Relaxed structures: Fm-3m Pt(111) on Pm-3m SmRh(111)

3 cells of Pt(111) on 1 of SmRh(111), with [11-2] along [10-1]; the film is strained by +1.8% and +1.8% in the plane and −2.2% along its normal. The learned potential PET-MAD placed the film on the substrate, for up to three pairs of terminations. DFT then relaxed up to 6 Å on each side of the interface, with the rest of the substrate held and the rest of the film rigid, and the same atoms of each slab alone.

The interface (18 Pt, 6 Rh and 6 Sm atoms), relaxed in r2SCAN+rVV10:
30
Lattice="4.9047 0 0 -2.4524 4.2476 0 0 0 38.4" pbc="T T F"
Sm 0 0.001 7.508
Rh -0.004 2.829 8.512
Sm 2.453 1.415 9.398
Rh 2.451 4.246 10.274
Sm 0.001 2.831 11.325
Rh 2.452 1.416 12.238
Sm 4.9 0.003 13.323
Rh -0.004 2.833 14.285
Sm 2.451 1.416 15.225
Rh 0 0 16.184
Sm -0.006 2.836 17.485
Rh 2.447 1.419 17.839
Pt 1.615 0.004 19.964
Pt -0.815 1.412 19.959
Pt 1.635 2.847 19.96
Pt 0.796 1.428 22.23
Pt -1.634 2.838 22.229
Pt 0.803 4.24 22.23
Pt 4.895 0.003 24.428
Pt 2.442 1.421 24.435
Pt -0.01 2.834 24.448
Pt 1.629 0.006 26.617
Pt 4.082 1.422 26.617
Pt 1.629 2.838 26.617
Pt 3.265 0.008 28.815
Pt 0.813 1.424 28.815
Pt -1.64 2.84 28.815
Pt -0.005 0.011 31.052
Pt 2.447 1.427 31.052
Pt -0.005 2.843 31.052

The slab of Pm-3m SmRh(111) alone (6 Rh and 6 Sm atoms), relaxed in r2SCAN+rVV10:
12
Lattice="4.9047 0 0 -2.4524 4.2476 0 0 0 24" pbc="T T F"
Sm 0 0.001 6.928
Rh -0.004 2.829 7.931
Sm 2.453 1.415 8.818
Rh 2.451 4.246 9.693
Sm 0.001 2.831 10.744
Rh 2.452 1.416 11.658
Sm 4.899 0.004 12.769
Rh -0.01 2.839 13.743
Sm 2.448 1.421 14.647
Rh 0 0.003 15.749
Sm 0.008 2.83 16.848
Rh 2.503 1.391 17.177

The strained slab of Fm-3m Pt(111) alone (18 Pt atoms), relaxed in r2SCAN+rVV10:
18
Lattice="4.9047 0 0 -2.4524 4.2476 0 0 0 25.6" pbc="T T F"
Pt 4.069 1.4 7.298
Pt 1.616 2.816 7.298
Pt -0.837 4.232 7.298
Pt 0.797 1.399 9.533
Pt 3.25 2.815 9.533
Pt 0.797 4.231 9.533
Pt 2.44 1.412 11.721
Pt -0.012 2.828 11.721
Pt 2.44 4.244 11.721
Pt 1.625 0 13.9
Pt 4.077 1.416 13.9
Pt 1.625 2.832 13.9
Pt 3.261 0.001 16.098
Pt 0.808 1.417 16.098
Pt 3.261 2.833 16.098
Pt 4.895 0.004 18.336
Pt 2.443 1.42 18.336
Pt -0.009 2.836 18.336

The interface (18 Pt, 6 Rh and 6 Sm atoms), relaxed in r2SCAN+rVV10:
30
Lattice="4.9047 0 0 -2.4524 4.2476 0 0 0 36" pbc="T T F"
Rh -0.003 2.824 6.54
Sm 2.451 1.412 7.015
Rh 0.001 0.001 8.046
Sm -0.001 2.83 9.078
Rh 2.449 1.415 9.98
Sm 0 0 10.926
Rh -0.007 2.838 12.041
Sm 2.438 1.431 12.942
Rh 4.889 0.011 13.895
Sm -0.058 2.892 15.012
Rh 2.339 1.56 15.82
Sm 4.839 0.048 16.826
Pt -0.016 4.11 17.99
Pt 3.43 2.141 18.39
Pt 0.987 1.864 18.767
Pt -0.035 3.293 20.746
Pt -0.002 0.381 20.806
Pt 2.517 1.799 20.9
Pt 1.628 3.243 23.036
Pt 1.647 0.39 23.058
Pt -0.786 1.829 23.065
Pt 3.292 0.402 25.246
Pt 0.84 1.817 25.246
Pt -1.613 3.233 25.246
Pt 0.023 0.403 27.444
Pt 2.475 1.819 27.444
Pt 0.023 3.235 27.444
Pt 1.658 0.406 29.682
Pt -0.795 1.822 29.682
Pt 1.658 3.238 29.682

The slab of Pm-3m SmRh(111) alone (6 Rh and 6 Sm atoms), relaxed in r2SCAN+rVV10:
12
Lattice="4.9047 0 0 -2.4524 4.2476 0 0 0 24" pbc="T T F"
Rh -0.003 2.824 6.929
Sm 2.451 1.412 7.404
Rh 0.001 0.001 8.435
Sm -0.001 2.83 9.467
Rh 2.449 1.415 10.369
Sm 0 0 11.316
Rh -0.006 2.836 12.423
Sm 2.442 1.424 13.354
Rh 4.888 0.012 14.437
Sm -0.013 2.842 15.337
Rh 2.438 1.427 16.247
Sm 4.888 0.013 17.277
